Relaxed structures: amorphous Ge8Se50Te42

A learned potential made each cell by melting and quenching, and DFT then relaxed it at 0 K.

A cell of the glass, with its volume free (Ge8Se50Te42), relaxed in r2SCAN+rVV10:
100
Lattice="14.8302 0 0 0 14.8302 0 0 0 14.8302" pbc="T T T"
Se 10.9 2.157 0.232
Se 9.807 8.319 0.531
Te 13.627 11.267 0.675
Te 3.961 2.168 1.148
Ge 7.61 7.949 1.34
Te 11.175 12.445 1.446
Se 5.886 14.458 1.375
Te 0.561 7.824 1.538
Te 3.117 4.698 1.705
Te 2.984 12.536 1.699
Se 9.292 1.211 1.753
Se 11.705 6.064 1.973
Te 7.01 5.56 2.117
Te 6.709 12.007 2.164
Te 0.265 13.149 2.235
Te 12.391 0.209 2.707
Se 3.639 8.496 2.738
Te 12.907 4.052 2.95
Te 1.224 1.282 3.207
Se 7.567 9.453 3.222
Se 14.823 9.245 3.612
Se 10.184 6.718 3.698
Se 5.993 2.328 3.838
Se 0.075 5.155 4.091
Ge 2.213 9.521 4.36
Se 13.95 1.023 4.629
Se 9.649 3.296 4.565
Se 2.688 11.873 4.627
Te 5.346 8.653 4.7
Te 10.905 8.917 4.721
Se 2.916 0.801 5.085
Se 4.07 2.838 5.146
Se 8.94 14.185 5.101
Te 11.286 13.207 5.16
Se 6.622 5.773 5.324
Ge 7.423 3.568 5.364
Te 5.33 11.689 5.425
Ge 9.466 1.476 6.088
Se 2.974 8.357 6.264
Te 14.518 5.559 6.599
Se 12.37 8.167 6.627
Se 7.723 10.994 6.639
Se 14.681 12.372 6.563
Se 5.581 14.047 6.694
Se 11.551 1.136 7.17
Se 10.93 11.726 7.324
Se 7.601 2.271 7.369
Se 0.612 3.24 7.366
Se 3.79 5.437 7.765
Te 10.623 6.615 7.832
Te 6.404 6.501 7.878
Se 8.668 8.132 8.008
Te 4.572 10.131 8.094
Ge 7.056 12.763 8.061
Te 1.776 12.97 8.141
Ge 13.017 12.323 8.285
Te 11.492 3.2 8.673
Te 3.827 2.481 8.998
Se 2.263 10.698 9.143
Se 8.729 14.097 9.069
Se 0.366 7.157 9.27
Ge 2.463 6.234 9.537
Se 13.707 10.449 9.598
Se 13.188 14.31 9.604
Te 14.65 3.187 9.796
Se 5.701 11.815 9.766
Se 9.876 10.356 10.288
Te 11.703 6.342 10.62
Te 3.907 0.287 10.673
Te 2.365 3.891 10.947
Te 5.964 7.094 10.881
Te 10.755 1.805 10.964
Se 3.509 7.88 10.951
Ge 11.976 10.759 11.161
Te 0.566 13.549 11.187
Se 5.699 4.708 11.432
Te 7.857 13.899 11.442
Se 6.192 0.982 11.657
Se 9.485 6.702 11.758
Se 8.876 3.21 11.923
Te 11.658 13.288 12.073
Te 0.322 8.77 12.215
Se 2.55 12.061 12.502
Te 9.508 9.162 12.838
Se 12.348 9.138 12.881
Te 13.445 2.768 13.043
Te 0.669 6.101 13.282
Se 12.982 5.507 13.367
Te 14.239 14.634 13.542
Te 2.062 1.321 13.931
Te 9.937 4.298 14.042
Se 10.043 12.409 13.951
Se 3.572 13.457 14.074
Te 6.437 4.925 14.235
Se 4.05 5.929 14.497
Te 1.536 9.869 14.576
Se 6.84 11.017 14.584
Te 7.603 0.692 14.711
Se 0.6 3.411 14.689
Se 5.901 8.896 14.731

A cell of the glass, with its volume free (Ge8Se50Te42), relaxed in r2SCAN+rVV10:
100
Lattice="14.8041 0 0 0 14.8041 0 0 0 14.8041" pbc="T T T"
Se 9.223 4.156 0.198
Se 2.241 5.045 0.459
Se 1.549 11.856 0.664
Se 5.937 4.146 0.888
Se 12.427 11.488 0.901
Te 8.483 12.639 1.059
Te 11.249 6.011 1.151
Te 12.76 1.245 1.345
Se 9.241 0.188 1.754
Te 5.341 10.726 1.836
Se 14.491 3.091 1.921
Se 5.142 8.157 2.023
Se 13.432 7.259 2.176
Te 5.266 14.293 2.29
Te 4.117 3.235 2.453
Te 9.021 7.118 2.619
Te 7.189 1.458 2.721
Se 14.161 14.284 2.739
Te 2.857 11.551 2.763
Te 10.242 3.123 3.05
Te 12.149 12.45 3.257
Te 3.188 5.478 3.802
Te 8.173 11.218 3.905
Se 10.487 10.275 3.985
Te 8.333 4.897 4.112
Se 13.119 6.264 4.246
Te 14.164 3.821 4.323
Se 13.686 10.082 4.561
Se 7.32 8.951 5.023
Se 2.246 8.144 5.145
Se 5.046 9.456 5.106
Se 9.599 14.432 5.404
Te 13.967 0.41 5.454
Te 7.009 14.537 5.491
Te 10.546 1.961 5.658
Se 0.868 13.316 5.796
Se 2.241 1.909 5.892
Te 4.59 5.275 6.203
Se 10.688 7.425 6.172
Te 14.773 8.218 6.16
Te 4.678 2.52 6.33
Ge 14.123 11.605 6.361
Se 4.238 12.825 6.591
Se 11.129 5.295 7.173
Se 6.429 12.539 7.168
Se 12.229 12.725 7.25
Se 0.277 4.845 7.257
Te 4.032 8.975 7.515
Se 7.937 2.904 7.672
Se 9.229 10.538 7.676
Ge 1.067 2.614 7.891
Se 0.491 10.204 7.854
Ge 9.506 8.223 8.055
Se 14.123 1.068 8.159
Se 7.601 6.789 8.222
Ge 9.044 4.892 8.352
Se 3.25 13.942 8.603
Ge 11.318 11.055 8.718
Se 12.647 9.091 9.068
Se 5.952 9.839 9.081
Te 5.809 3.131 9.234
Te 2.146 6.985 9.207
Te 11.84 3.168 9.485
Te 14.274 5.865 9.479
Se 10.988 0.615 9.96
Te 2.551 3.267 9.968
Se 10.721 8.126 10.085
Se 5.038 13.797 10.06
Ge 4.816 11.385 10.505
Se 13.65 12.683 10.533
Se 8.807 0.858 10.611
Se 9.849 4.391 10.56
Te 2.254 10.983 10.592
Se 10.966 12.05 10.874
Se 2.777 8.514 11.142
Se 8.491 11.815 11.143
Te 2.607 1.058 11.605
Se 7.718 7.766 11.714
Te 6.82 4.059 11.817
Se 4.531 5.275 12.05
Te 13.61 1.422 12.089
Se 12.308 6.435 12.222
Ge 7.694 10.03 12.461
Te 14.399 9.939 12.786
Se 5.429 10.836 12.756
Te 13.817 13.534 12.86
Se 8.788 0.743 13.026
Te 6.802 13.825 13.062
Se 0.972 1.996 13.338
Te 1.165 6.463 13.399
Te 12.117 8.608 13.58
Te 11.135 2.933 13.74
Te 13.425 4.848 13.919
Te 8.541 7.093 14.151
Te 11.057 13.167 14.298
Ge 4.428 5.442 14.423
Te 4.708 0.218 14.461
Se 5.106 7.741 14.506
Se 8.535 9.775 14.686
Te 1.39 9.193 14.758

A cell of the glass, with its volume free (Ge8Se50Te42), relaxed in r2SCAN+rVV10:
100
Lattice="14.9647 0 0 0 14.9647 0 0 0 14.9647" pbc="T T T"
Se 7.135 12.559 0.033
Se 14.476 8.526 0.229
Te 11.306 0.147 0.309
Te 10.373 9.131 0.666
Te 14.031 13.609 0.817
Te 0.661 1.051 0.881
Se 5.367 1.058 1.01
Se 13.767 2.769 1.128
Te 3.492 13.991 1.192
Te 6.125 7.633 1.34
Te 1.368 11.8 1.251
Te 8.547 6.298 1.448
Ge 12.595 8.244 1.684
Se 12.26 5.917 2.112
Te 2.819 4.098 2.214
Se 9.749 3.089 2.329
Te 7.853 0.052 2.476
Te 14.792 5.392 2.458
Ge 11.166 1.126 2.786
Se 5.367 3.67 2.848
Se 7.823 11.141 2.813
Se 11.605 11.323 3.641
Se 13.143 9.514 3.719
Se 0.474 7.394 3.846
Te 5.926 8.923 3.754
Se 13.24 1.48 3.911
Se 6.422 13.494 4.039
Se 9.989 14.447 3.981
Te 7.937 2.653 4.111
Te 9.408 10.177 4.478
Ge 5.466 5.083 4.799
Te 1.772 14.054 4.797
Se 2.625 2.921 4.899
Se 4.288 7.113 4.929
Se 14.395 13.007 4.933
Se 5.026 0.33 4.957
Se 11.271 4.343 5.339
Se 7.764 5.149 5.289
Se 2.131 10.002 5.345
Te 11.59 6.834 5.617
Te 0.426 3.792 5.933
Se 5.624 11.397 5.85
Te 13.065 14.933 5.962
Te 0.741 6.466 6.448
Se 9.245 11.917 6.44
Se 4.32 3.813 6.518
Ge 3.489 11.4 6.702
Te 0.122 9.703 6.933
Se 9.628 7.393 7.128
Se 2.4 13.48 7.19
Se 12.184 3.315 7.265
Te 5.278 0.136 7.479
Te 9.374 0.202 7.603
Se 7.297 1.675 7.83
Te 5.098 7.385 8.088
Te 7.563 11.265 8.248
Te 6.367 4.925 8.433
Te 1.739 2.211 8.653
Se 10.403 3.24 8.769
Se 3.795 10.248 8.777
Te 13.703 12.394 9.104
Ge 10.681 7.261 9.235
Ge 1.498 9.876 9.178
Se 14.407 1.449 9.333
Se 12.822 8.152 9.363
Te 1.453 5.893 9.552
Se 9.349 14.043 9.887
Te 9.693 10.676 10.101
Se 1.026 12.02 10.145
Te 13.659 5.335 10.181
Se 4.781 4.159 10.345
Se 10.666 5.057 10.322
Se 3.155 0.812 10.366
Se 5.483 8.026 10.624
Se 9.018 8.247 10.595
Se 1.055 8.174 10.747
Se 13.948 2.934 11.171
Te 11.271 0.095 11.303
Se 12.583 12.837 11.363
Te 5.997 11.157 11.481
Ge 5.384 5.982 11.783
Te 12.494 9.681 12.089
Se 4.683 13.246 12.121
Se 9.469 2.387 12.467
Te 1.824 0.853 12.58
Se 7.382 5.019 12.638
Te 8.426 11.639 12.734
Te 1.409 3.562 12.782
Se 2.61 10.028 12.948
Te 8.137 0.382 13.245
Se 3.65 6.53 13.345
Se 13.465 7.568 13.336
Te 0.836 11.925 13.509
Se 5.902 1.51 13.73
Te 8.914 6.801 13.703
Te 11.697 2.626 14.155
Te 3.7 4.198 14.423
Te 11.855 11.167 14.432
Ge 4.852 12.582 14.406
Se 4.066 10.314 14.751

A cell of the glass, with its volume free (Ge8Se50Te42), relaxed in r2SCAN+rVV10:
100
Lattice="14.8564 0 0 0 14.8564 0 0 0 14.8564" pbc="T T T"
Te 14.51 7.607 0.13
Se 0.469 12.515 0.149
Se 11.274 11.042 0.222
Se 2.716 1.12 0.455
Se 9.763 7.386 0.452
Te 2.543 9.144 0.539
Ge 6.86 3.945 0.603
Ge 3.407 3.279 1.263
Te 7.017 1.636 1.78
Se 10.535 3.292 1.812
Se 1.428 4.527 1.762
Se 7.064 9.983 1.957
Se 7.462 5.666 2.131
Te 13.547 1.295 2.173
Se 13.333 8.653 2.194
Te 1.308 0.432 2.513
Te 10.397 10.584 2.509
Se 3.38 11.751 2.525
Te 12.19 5.259 2.606
Se 4.215 7.562 2.561
Te 8.399 12.694 2.799
Te 4.582 14.027 3.057
Se 4.432 3.078 3.384
Ge 9.074 4.314 3.355
Se 9.989 14.639 3.41
Te 1.721 7.567 3.689
Te 12.625 11.892 3.671
Te 5.592 9.348 3.869
Se 13.75 7.316 4.109
Te 13.553 3.162 4.237
Te 1.909 3.59 4.173
Te 1.51 11.911 4.284
Se 10.527 5.72 4.596
Se 7.954 2.822 4.832
Se 7.158 7.412 4.795
Te 11.266 13.576 5.363
Se 2.28 5.902 5.45
Se 4.994 13.925 5.511
Te 7.241 12.063 5.81
Se 9.486 10.46 5.884
Se 14.197 1.446 6.459
Te 3.056 11.581 6.514
Se 1.417 0.337 6.554
Te 3.317 2.016 6.578
Te 8.442 8.359 6.777
Se 11.046 2.572 7.046
Te 8.313 4.129 7.013
Se 12.872 9.245 7.053
Se 5.871 5.149 7.204
Se 14.656 4.173 7.276
Te 1.598 9.411 7.616
Se 13.549 12.995 7.805
Te 5.594 8.967 8.13
Se 6.715 1.659 8.333
Se 11.426 5.969 8.321
Ge 12.52 3.85 8.406
Se 0.398 6.322 8.361
Te 6.466 11.566 8.471
Ge 13.185 7.482 8.632
Ge 12.608 10.992 8.636
Te 10.845 0.371 8.674
Se 3.007 3.159 8.847
Se 5.164 14.777 8.829
Ge 5.354 3.573 8.906
Se 10.285 11.333 9.019
Se 3.333 9.468 9.458
Se 1.621 14.198 10.13
Se 9.431 4.037 10.16
Se 13.285 2.738 10.322
Te 4.374 6.525 10.537
Te 13.848 13.608 10.457
Te 9.401 1.675 10.732
Se 13.768 10.635 10.703
Te 10.681 13.102 10.824
Se 13.027 8.277 10.85
Se 5.741 4.41 11.097
Te 6.544 8.288 11.129
Te 0.205 4.846 11.168
Te 5.522 14.298 11.302
Se 10.098 6.722 11.757
Se 1.057 7.343 11.993
Se 4.178 1.369 12.168
Se 8.774 10.065 12.186
Te 1.636 0.576 12.347
Se 3.607 11.847 12.579
Te 11.569 1.744 12.678
Se 3.257 7.196 12.832
Te 10.802 8.74 13.388
Te 1.393 10.785 13.37
Ge 8.607 6.215 13.499
Te 13.795 14.061 13.549
Se 6.52 7.348 13.567
Te 7.715 11.897 13.62
Se 8.391 3.862 13.654
Te 14.839 3.864 13.754
Te 7.661 0.37 14.256
Se 12.948 5.45 14.373
Te 10.36 14.653 14.356
Te 5.207 10.862 14.5
Se 4.704 4.486 14.575

A cell of the glass, with its volume free (Ge8Se50Te42), relaxed in r2SCAN+rVV10:
100
Lattice="14.8584 0 0 0 14.8584 0 0 0 14.8584" pbc="T T T"
Te 5.136 1.859 0.099
Se 8.032 11.659 0.231
Te 10.453 12.636 0.194
Te 14.045 11.185 0.3
Se 2.089 0.288 0.406
Te 6.624 14.107 0.425
Se 9.091 8.184 0.492
Te 4.579 10.748 0.833
Te 4.565 5.713 1.228
Se 0.263 6.329 1.511
Te 2.116 8.098 1.476
Te 13.376 13.761 1.486
Se 14.098 2.632 1.82
Se 8.154 4.047 1.871
Se 5.947 7.907 1.936
Ge 10.494 3.453 2.114
Se 11.541 5.549 2.525
Te 0.655 10.232 2.546
Se 1.297 2.231 3.028
Se 4.694 11.932 3.083
Te 8.504 12.371 3.188
Se 4.358 4.47 3.424
Te 10.799 10.84 3.407
Te 6.922 1.555 3.7
Se 10.902 1.757 3.686
Se 12.724 12.605 3.668
Se 9.038 8.001 3.774
Te 2.466 13.057 3.841
Te 1.826 4.511 4.199
Te 6.436 8.14 4.401
Se 3.485 0.497 4.569
Te 3.384 9.024 4.727
Ge 12.268 5.555 4.774
Se 12.647 7.946 4.913
Te 8.931 2.772 5.13
Se 13.904 4.026 5.369
Se 1.591 7.327 5.493
Te 6.322 14.406 5.517
Se 8.682 13.313 5.632
Te 1.06 0.695 5.705
Ge 10.403 7.783 5.715
Se 6.18 10.894 6.297
Se 10.581 5.553 6.523
Te 6.818 4.718 6.626
Se 13.145 0.471 6.745
Te 4.277 3.421 6.73
Se 13.444 11.33 6.867
Se 9.82 9.489 7.259
Te 4.109 9.643 7.437
Te 1.163 11.017 7.432
Se 2.008 14.186 7.74
Te 1.24 8.304 7.895
Te 13.883 5.396 8.036
Ge 12.936 13.352 7.966
Te 9.589 0.554 8.259
Te 7.25 12.024 8.365
Se 4.773 1.756 8.536
Se 10.63 13.024 8.458
Te 1.264 4.106 8.878
Te 12.157 1.929 9.036
Te 7.542 3.379 8.982
Se 10.656 8.68 9.276
Se 13.07 8.925 9.29
Ge 0.821 14.816 9.682
Se 3.753 6.567 9.819
Se 14.807 2.199 10.11
Se 5.554 12.605 10.078
Se 13.927 13.323 10.145
Se 6.855 8.834 10.173
Se 8.339 5.376 10.341
Se 10.694 5.374 10.312
Se 13.596 6.895 10.293
Se 3.824 2.682 10.609
Se 3.206 10.152 10.935
Se 11.251 3.25 11.193
Te 9.336 0.521 11.267
Te 4.914 4.85 11.322
Se 2.497 14.362 11.346
Se 7.108 1.517 11.484
Te 2.261 7.858 11.546
Se 8.666 8.682 11.625
Se 8.732 12.819 11.594
Te 5.633 10.467 11.805
Te 11.047 12.148 12.314
Se 0.374 5.183 12.537
Se 13.985 0.645 13.247
Se 14.538 8.866 13.265
Se 0.889 11.859 13.34
Ge 1.127 14.224 13.294
Te 7.672 6.987 13.528
Se 5.32 7.735 13.485
Te 2.102 3.733 13.706
Se 11.994 6.125 13.875
Te 11.141 8.555 13.887
Te 4.585 12.871 13.851
Ge 14.289 6.725 14.164
Te 7.567 3.058 14.319
Te 11.357 2.739 14.632
Te 9.346 0.703 14.687
Ge 0.462 1.997 14.748
